Crystal record: CsKRbAu3As2 (R3m)

CsKRbAu3As2 was built from CsRb2Au3As2 (R-3m; itself a constructed crystal) by making a 1 + 1 superlattice of Rb and K (0001) planes (on the ordered crystal's own axes).

How was it computed?
HSE06: hybrid DFT (VASP), gave the structure
r2SCAN: meta-GGA DFT (VASP), relaxed for itself
PET-OMAD-S+D3(BJ): machine-learned potential, relaxed for itself

Computing times, on virtual CPUs of a shared Intel Xeon server
Method | k-points | One run
HSE06 (VASP) | 3×3×3 | not given
r2SCAN (VASP) | 5×5×5 | not given
rSCAN (GPAW) | 5×5×5 | 8.8 min on 4 CPUs
OFR2 (VASP) | 5×5×5 | not given
SCAN0 (VASP) | 3×3×3 | not given
PET-OMAD-S+D3(BJ) | n/a | under 1 s on 1 CPU
One run is the wall time to compute the 8-atom cell from scratch, at fixed geometry with those k-points, plus any analysis of its bands, orbitals and charges, which differs between methods. Semilocal runs correct the energies, forces and stresses of HSE06 (VASP) for a coarse k-mesh, and a single run's time leaves them out.

The HSE06 k-mesh is coarse, which can put its gap about 0.05 eV off.

Where are the atoms?
The crystal is trigonal (R3m). Its primitive cell in JSON:
{"lattice_angstrom": [[6.4258, 0.0, 0.0], [-3.2129, 5.5649, 0.0], [3.2129, 1.855, 6.9221]], "species": ["As", "As", "K", "Rb", "Cs", "Au", "Au", "Au"], "fractional": [[0.5053, 0.7526, 0.7421], [0.4946, 0.2473, 0.2581], [0.1733, 0.5867, 0.24], [0.827, 0.4135, 0.7595], [0.9996, 0.9998, 0.0006], [0.4999, 0.0002, 0.4999], [0.4999, 0.4996, 0.4999], [0.0005, 0.0002, 0.4999]]}

What does the calculation predict?
Method | Band gap (eV) | Formation energy (eV/atom) | Volume per atom (Å³) | Bulk modulus (GPa)
HSE06 | 1.79 | −0.555 | 30.94 | n/a
r2SCAN | 1.44 | −0.611 | 30.20 | n/a
PET-OMAD-S+D3(BJ) | n/a | −0.427 | 26.47 | 32

SCAN0 typically makes a semiconductor's gap 0.7 eV too wide. The hybrid SCAN0 in the program VASP disagrees on the band gap, giving 2.60 eV.

What is known of its stability?
At 0 K, PET-OMAD-S+D3(BJ) finds no imaginary vibration in a supercell of 64 atoms.